Relaxed structures: AgZn2AlSe4

Films of AgZn2AlSe4 with (100) faces were cut to different thicknesses. Each has the bulk's composition, and bare surfaces. Indices refer to the conventional cell of the ordered crystal (I-42m). On the tetragonal axes of the simpler crystal in which Al and Ag aren't told apart, (100) is of the type {110}. The in-plane lattice was held at the bulk's, and all atoms relaxed.

AgZn2AlSe4 (I-42m), relaxed in HSE06:
{"group": "I-42m", "cell": {"a": 5.839, "c": 11.244}, "sites": [["Ag", "2a", 0, 0, 0], ["Al", "2b", 0, 0, 0.5], ["Se", "8i", 0.2322, 0.2322, 0.628], ["Zn", "4d", 0, 0.5, 0.25]]}

The (100) surface of AgZn2AlSe4 (I-42m), 5.8 Å film, relaxed in HSE06:
16
Lattice="5.8394 0 0 0 11.2441 0 0 0 18.5949" pbc="T T F"
Se 1.532 1.374 6.345
Se 4.307 9.87 6.345
Al 2.92 0 7.594
Zn 0.266 2.153 8.102
Zn 5.573 9.091 8.102
Ag 2.92 5.622 8.335
Se 4.081 1.477 9.26
Se 1.162 4.145 9.335
Se 4.678 7.099 9.335
Se 1.758 9.767 9.26
Ag 0 0 10.26
Zn 3.186 3.469 10.493
Zn 2.653 7.775 10.493
Al 0 5.622 11
Se 4.452 4.248 12.25
Se 1.388 6.996 12.25

The (100) surface of AgZn2AlSe4 (I-42m), 5.8 Å film, relaxed in PBEsol:
16
Lattice="5.7547 0 0 0 11.2087 0 0 0 18.5949" pbc="T T F"
Se 1.472 1.357 6.324
Se 4.282 9.851 6.324
Al 2.877 0 7.58
Zn 0.251 2.089 8.11
Zn 5.504 9.12 8.11
Ag 2.877 5.604 8.562
Se 3.972 1.507 9.263
Se 1.095 4.097 9.332
Se 4.66 7.111 9.332
Se 1.782 9.702 9.263
Ag 0 0 10.033
Zn 3.128 3.516 10.485
Zn 2.627 7.693 10.485
Al 0 5.604 11.015
Se 4.35 4.247 12.271
Se 1.405 6.962 12.271

The (100) surface of AgZn2AlSe4 (I-42m), 5.8 Å film, relaxed in r2SCAN:
16
Lattice="5.8122 0 0 0 11.2078 0 0 0 18.5949" pbc="T T F"
Se 1.502 1.372 6.336
Se 4.311 9.836 6.336
Al 2.906 0 7.568
Zn 0.262 2.123 8.108
Zn 5.55 9.085 8.108
Ag 2.906 5.604 8.479
Se 4.031 1.5 9.238
Se 1.781 9.708 9.238
Se 1.125 4.104 9.357
Se 4.687 7.104 9.357
Ag 0 0 10.116
Zn 3.169 3.481 10.487
Zn 2.644 7.727 10.487
Al 0 5.604 11.027
Se 4.408 4.232 12.259
Se 1.405 6.976 12.259

The (100) surface of AgZn2AlSe4 (I-42m), 8.6 Å film, relaxed in HSE06:
24
Lattice="5.8394 0 0 0 11.2441 0 0 0 21.4722" pbc="T T F"
Se 1.596 1.431 6.289
Se 4.243 9.813 6.289
Al 2.92 0 7.561
Zn 0.261 2.102 8.024
Zn 5.578 9.142 8.024
Ag 2.92 5.622 8.355
Se 4.174 1.39 9.195
Se 1.666 9.854 9.195
Se 1.238 4.093 9.349
Se 4.601 7.151 9.349
Ag 0 0 10.736
Zn 2.92 2.86 10.736
Al 0 5.622 10.736
Zn 2.92 8.384 10.736
Se 4.601 4.093 12.123
Se 1.238 7.151 12.123
Se 1.666 1.39 12.277
Se 4.174 9.854 12.277
Ag 2.92 5.622 13.117
Zn 5.578 2.102 13.448
Zn 0.261 9.142 13.448
Al 2.92 0 13.911
Se 4.243 1.431 15.183
Se 1.596 9.813 15.183

The (100) surface of AgZn2AlSe4 (I-42m), 8.6 Å film, relaxed in PBEsol:
24
Lattice="5.7547 0 0 0 11.2087 0 0 0 21.4722" pbc="T T F"
Se 1.557 1.416 6.295
Se 4.198 9.793 6.295
Al 2.877 0 7.591
Zn 0.242 2.015 8.042
Zn 5.513 9.194 8.042
Ag 2.877 5.604 8.654
Se 4.104 1.376 9.249
Se 1.651 9.833 9.249
Se 1.18 4.027 9.335
Se 4.575 7.182 9.335
Ag 0 0 10.736
Zn 2.877 2.902 10.736
Al 0 5.604 10.736
Zn 2.877 8.307 10.736
Se 4.575 4.027 12.137
Se 1.18 7.182 12.137
Se 1.651 1.376 12.223
Se 4.104 9.833 12.223
Ag 2.877 5.604 12.818
Zn 5.513 2.015 13.43
Zn 0.242 9.194 13.43
Al 2.877 0 13.881
Se 4.198 1.416 15.177
Se 1.557 9.793 15.177

The (100) surface of AgZn2AlSe4 (I-42m), 8.6 Å film, relaxed in r2SCAN:
24
Lattice="5.8122 0 0 0 11.2078 0 0 0 21.4722" pbc="T T F"
Se 1.573 1.425 6.299
Se 4.239 9.783 6.299
Al 2.906 0 7.566
Zn 0.259 2.071 8.041
Zn 5.553 9.137 8.041
Ag 2.906 5.604 8.463
Se 4.148 1.39 9.205
Se 1.664 9.817 9.205
Se 1.216 4.056 9.35
Se 4.596 7.152 9.35
Ag 0 0 10.736
Zn 2.906 2.86 10.736
Al 0 5.604 10.736
Zn 2.906 8.348 10.736
Se 4.596 4.056 12.122
Se 1.216 7.152 12.122
Se 1.664 1.39 12.267
Se 4.148 9.817 12.267
Ag 2.906 5.604 13.009
Zn 5.553 2.071 13.431
Zn 0.259 9.137 13.431
Al 2.906 0 13.906
Se 4.239 1.425 15.173
Se 1.573 9.783 15.173

The (100) surface of AgZn2AlSe4 (I-42m), 11.5 Å film, relaxed in HSE06:
32
Lattice="5.8394 0 0 0 11.2441 0 0 0 24.3496" pbc="T T F"
Se 1.57 1.418 6.253
Se 4.27 9.827 6.253
Al 2.92 0 7.509
Zn 0.264 2.118 8.001
Zn 5.576 9.126 8.001
Ag 2.92 5.622 8.43
Se 4.147 1.409 9.146
Se 1.693 9.835 9.146
Se 1.216 4.077 9.355
Se 4.624 7.167 9.355
Ag 0 0 10.577
Zn 2.917 2.839 10.731
Zn 2.922 8.405 10.731
Al 0 5.622 10.753
Se 4.448 4.209 12.099
Se 1.391 7.035 12.099
Se 1.529 1.413 12.25
Se 4.311 9.831 12.25
Al 2.92 0 13.597
Zn 5.837 2.783 13.618
Zn 0.002 8.461 13.618
Ag 2.92 5.622 13.772
Se 4.136 1.545 14.995
Se 1.704 9.699 14.995
Se 1.227 4.213 15.204
Se 4.613 7.031 15.204
Ag 0 0 15.92
Zn 3.183 3.504 16.348
Zn 2.656 7.74 16.348
Al 0 5.622 16.84
Se 4.489 4.205 18.097
Se 1.35 7.04 18.097

The (100) surface of AgZn2AlSe4 (I-42m), 11.5 Å film, relaxed in PBEsol:
32
Lattice="5.7547 0 0 0 11.2087 0 0 0 24.3496" pbc="T T F"
Se 1.506 1.392 6.284
Se 4.248 9.816 6.284
Al 2.877 0 7.546
Zn 0.255 2.027 8.07
Zn 5.5 9.182 8.07
Ag 2.877 5.604 8.769
Se 4.043 1.432 9.201
Se 1.711 9.777 9.201
Se 1.147 4.021 9.386
Se 4.608 7.188 9.386
Ag 0 0 10.469
Zn 2.84 2.869 10.78
Al 0 5.604 10.804
Zn 2.915 8.339 10.78
Se 1.452 1.386 12.19
Se 4.329 4.219 12.16
Se 1.426 6.99 12.16
Se 4.303 9.823 12.19
Al 2.877 0 13.546
Zn 5.717 2.735 13.57
Zn 0.037 8.474 13.57
Ag 2.877 5.604 13.88
Se 4.024 1.584 14.964
Se 1.731 9.625 14.964
Se 1.166 4.173 15.148
Se 4.589 7.036 15.148
Ag 0 0 15.581
Zn 3.133 3.577 16.28
Zn 2.622 7.631 16.28
Al 0 5.604 16.804
Se 4.384 4.212 18.065
Se 1.371 6.997 18.065

The (100) surface of AgZn2AlSe4 (I-42m), 11.5 Å film, relaxed in r2SCAN:
32
Lattice="5.8122 0 0 0 11.2078 0 0 0 24.3496" pbc="T T F"
Se 1.534 1.404 6.273
Se 4.278 9.804 6.273
Al 2.906 0 7.518
Zn 0.261 2.082 8.036
Zn 5.551 9.125 8.036
Ag 2.906 5.604 8.568
Se 4.101 1.433 9.155
Se 1.712 9.775 9.155
Se 1.184 4.043 9.373
Se 4.628 7.165 9.373
Ag 0 0 10.501
Zn 2.884 2.843 10.754
Al 0 5.604 10.776
Zn 2.928 8.365 10.754
Se 4.402 4.206 12.12
Se 1.41 7.002 12.12
Se 1.496 1.398 12.229
Se 4.316 9.81 12.229
Al 2.906 0 13.573
Zn 5.79 2.761 13.596
Zn 0.022 8.447 13.596
Ag 2.906 5.604 13.849
Se 4.09 1.561 14.977
Se 1.722 9.647 14.977
Se 1.195 4.171 15.194
Se 4.618 7.037 15.194
Ag 0 0 15.782
Zn 3.167 3.521 16.314
Zn 2.645 7.686 16.314
Al 0 5.604 16.832
Se 4.44 4.2 18.077
Se 1.372 7.007 18.077

The (100) surface of AgZn2AlSe4 (I-42m), 14.4 Å film, relaxed in HSE06:
40
Lattice="5.8394 0 0 0 11.2441 0 0 0 27.2269" pbc="T T F"
Se 1.579 1.423 6.235
Se 4.261 9.821 6.235
Al 2.92 0 7.496
Zn 0.264 2.114 7.981
Zn 5.575 9.13 7.981
Ag 2.92 5.622 8.369
Se 4.161 1.389 9.137
Se 1.678 9.855 9.137
Se 1.229 4.077 9.319
Se 4.61 7.168 9.319
Ag 0 0 10.625
Zn 2.92 2.826 10.703
Al 0 5.622 10.702
Zn 2.92 8.418 10.703
Se 4.479 4.192 12.055
Se 1.361 7.052 12.055
Se 1.554 1.434 12.253
Se 4.285 9.81 12.253
Al 2.92 0 13.613
Zn 0 2.794 13.613
Ag 2.92 5.622 13.613
Zn 0 8.45 13.613
Se 4.285 1.434 14.973
Se 1.554 9.81 14.973
Se 1.361 4.192 15.172
Se 4.479 7.052 15.172
Zn 2.92 2.826 16.524
Al 0 5.622 16.525
Zn 2.92 8.418 16.524
Ag 0 0 16.602
Se 4.61 4.077 17.908
Se 1.229 7.168 17.908
Se 1.678 1.389 18.089
Se 4.161 9.855 18.089
Ag 2.92 5.622 18.858
Zn 5.575 2.114 19.246
Zn 0.264 9.13 19.246
Al 2.92 0 19.731
Se 4.261 1.423 20.992
Se 1.579 9.821 20.992

The (100) surface of AgZn2AlSe4 (I-42m), 14.4 Å film, relaxed in PBEsol:
40
Lattice="5.7547 0 0 0 11.2087 0 0 0 27.2269" pbc="T T F"
Se 1.525 1.405 6.282
Se 4.229 9.804 6.282
Al 2.877 0 7.553
Zn 0.251 2.031 8.054
Zn 5.503 9.177 8.054
Ag 2.877 5.604 8.713
Se 4.074 1.392 9.217
Se 1.681 9.817 9.217
Se 1.169 4.015 9.364
Se 4.586 7.193 9.364
Ag 0 0 10.593
Zn 2.849 2.84 10.76
Al 0 5.604 10.757
Zn 2.905 8.369 10.76
Se 4.39 4.168 12.111
Se 1.365 7.041 12.111
Se 1.497 1.413 12.239
Se 4.258 9.796 12.239
Al 2.877 0 13.613
Zn 0 2.766 13.613
Ag 2.877 5.604 13.613
Zn 0 8.443 13.613
Se 4.258 1.413 14.988
Se 1.497 9.796 14.988
Se 1.365 4.168 15.116
Se 4.39 7.041 15.116
Zn 2.905 2.84 16.467
Al 0 5.604 16.47
Zn 2.849 8.369 16.467
Ag 0 0 16.634
Se 4.586 4.015 17.863
Se 1.169 7.193 17.863
Se 1.681 1.392 18.009
Se 4.074 9.817 18.009
Ag 2.877 5.604 18.514
Zn 5.503 2.031 19.173
Zn 0.251 9.177 19.173
Al 2.877 0 19.674
Se 4.229 1.405 20.944
Se 1.525 9.804 20.944

The (100) surface of AgZn2AlSe4 (I-42m), 14.4 Å film, relaxed in r2SCAN:
40
Lattice="5.8122 0 0 0 11.2078 0 0 0 27.2269" pbc="T T F"
Se 1.549 1.414 6.258
Se 4.264 9.794 6.258
Al 2.906 0 7.508
Zn 0.261 2.081 8.015
Zn 5.551 9.126 8.015
Ag 2.906 5.604 8.504
Se 4.124 1.403 9.153
Se 1.688 9.805 9.153
Se 1.203 4.041 9.341
Se 4.609 7.167 9.341
Ag 0 0 10.586
Zn 2.893 2.822 10.725
Al 0 5.604 10.725
Zn 2.919 8.386 10.725
Se 4.452 4.168 12.071
Se 1.361 7.04 12.071
Se 1.535 1.423 12.25
Se 4.278 9.785 12.25
Al 2.906 0 13.613
Zn 0 2.775 13.613
Ag 2.906 5.604 13.613
Zn 0 8.432 13.613
Se 4.278 1.423 14.977
Se 1.535 9.785 14.977
Se 1.361 4.168 15.156
Se 4.452 7.04 15.156
Zn 2.919 2.822 16.501
Al 0 5.604 16.502
Zn 2.893 8.386 16.501
Ag 0 0 16.641
Se 4.609 4.041 17.886
Se 1.203 7.167 17.886
Se 1.688 1.403 18.074
Se 4.124 9.805 18.074
Ag 2.906 5.604 18.723
Zn 5.551 2.081 19.212
Zn 0.261 9.126 19.212
Al 2.906 0 19.719
Se 4.264 1.414 20.969
Se 1.549 9.794 20.969
